Relaxed crystal structures

Rb2Pb(OH)6 (R-3), relaxed in r2SCAN+rVV10:
{"group": "R-3", "cell": {"a": 6.767, "c": 12.98}, "sites": [["Rb", "6c", 0, 0, 0.2879], ["Pb", "3a", 0, 0, 0], ["O", "18f", 0.0362, 0.4565, 0.7633], ["H", "18f", 0.0035, 0.5593, 0.8035]]}

RbOH·3H2O (Cm), relaxed in r2SCAN+rVV10:
{"group": "Cm", "cell": {"a": 8.79, "b": 4.89, "c": 6.504, "beta": 129.18}, "sites": [["Rb", "2a", 0.1535, 0, 0.6162], ["O", "2a", 0.0197, 0, -0.0402], ["H", "2a", 0.9513, 0, 0.0312], ["O", "2a", 0.5868, 0, 0.8446], ["H", "4b", 0.077, 0.3367, 0.9257], ["O", "2a", 0.7665, 0, 0.4431], ["H", "2a", 0.8464, 0, 0.6404], ["H", "2a", 0.6281, 0, 0.3624], ["O", "2a", 0.4053, 0, 0.3041], ["H", "2a", 0.2583, 0, 0.1821], ["H", "2a", 0.4425, 0, 0.4809]]}

RbOH·3H2O (Cm), relaxed in r2SCAN:
{"group": "Cm", "cell": {"a": 9.127, "b": 4.895, "c": 7.106, "beta": 131.55}, "sites": [["Rb", "2a", 0.1535, 0, 0.6162], ["O", "2a", 0.037, 0, -0.0532], ["H", "2a", 0.9798, 0, 0.022], ["O", "2a", 0.5917, 0, 0.8342], ["H", "4b", 0.0837, 0.3363, 0.9088], ["O", "2a", 0.77, 0, 0.4526], ["H", "2a", 0.8555, 0, 0.6392], ["H", "2a", 0.6347, 0, 0.381], ["O", "2a", 0.4175, 0, 0.3254], ["H", "2a", 0.2716, 0, 0.1851], ["H", "2a", 0.4396, 0, 0.4795]]}

RbOH·4H2O (Cmm2), relaxed in r2SCAN+rVV10:
{"group": "Cmm2", "cell": {"a": 14.474, "b": 4.899, "c": 3.402}, "sites": [["Rb", "2a", 0, 0, 0.934], ["O", "2b", 0, 0.5, 0.2918], ["H", "2b", 0, 0.5, 0.5739], ["O", "4d", 0.3373, 0, -0.0518], ["H", "4d", 0.3953, 0, 0.1148], ["H", "4d", 0.2862, 0, 0.1349], ["O", "4d", 0.1705, 0, 0.4705], ["H", "8f", 0.1769, 0.1596, 0.6413]]}

RbOH·4H2O (Imm2), relaxed in r2SCAN+rVV10:
{"group": "Imm2", "cell": {"a": 7.289, "b": 10.324, "c": 3.796}, "sites": [["Rb", "2a", 0, 0, 0], ["O", "2b", 0, 0.5, 0.1707], ["O", "8e", 0.2357, 0.1567, 0.4689], ["H", "2b", 0, 0.5, 0.4248], ["H", "8e", 0.1577, 0.3978, 0.0457], ["H", "8e", 0.2321, 0.228, 0.6413]]}

RbOH·4H2O (Amm2), relaxed in r2SCAN+rVV10:
{"group": "Amm2", "cell": {"a": 5.104, "b": 4.923, "c": 9.926}, "sites": [["Rb", "2a", 0, 0, 0.712], ["O", "2a", 0, 0, -0.0068], ["H", "2a", 0, 0, 0.0898], ["O", "2a", 0, 0, 0.3682], ["H", "4d", 0, 0.1631, 0.4276], ["O", "2b", 0.5, 0, 0.886], ["H", "4c", 0.346, 0, 0.9451], ["O", "2b", 0.5, 0, 0.2268], ["H", "4c", 0.3526, 0, 0.2899], ["O", "2b", 0.5, 0, 0.5768], ["H", "4e", 0.5, 0.1594, 0.6354]]}

RbOH·2H2O (Pmc21), relaxed in r2SCAN+rVV10:
{"group": "Pmc2_1", "cell": {"a": 4.637, "b": 4.172, "c": 9.684}, "sites": [["Rb", "2a", 0, 0.6127, 0.892], ["O", "2b", 0.5, 0.8381, 0.0865], ["H", "2b", 0.5, 0.607, 1.0846], ["O", "2a", 0, 0.1505, 0.1187], ["H", "4c", 0.1744, 0.0131, 0.1117], ["O", "2b", 0.5, 0.2173, 0.8662], ["H", "2b", 0.5, 0.0412, 0.9352], ["H", "2b", 0.5, 0.1422, 0.7695]]}

RbOH·2H2O (I4mm), relaxed in r2SCAN+rVV10:
{"group": "I4mm", "cell": {"a": 4.712, "c": 15.277}, "sites": [["Rb", "2a", 0, 0, 0.6416], ["Rb", "2a", 0, 0, 0.8934], ["O", "2a", 0, 0, 0.0918], ["H", "2a", 0, 0, 0.1549], ["O", "2a", 0, 0, 0.3385], ["H", "2a", 0, 0, 0.4017], ["O", "4b", 0.5, 0, 0.0088], ["H", "8d", 0.3301, 0, 0.0472], ["O", "4b", 0.5, 0, 0.2553], ["H", "8d", 0.3269, 0, 0.2926]]}
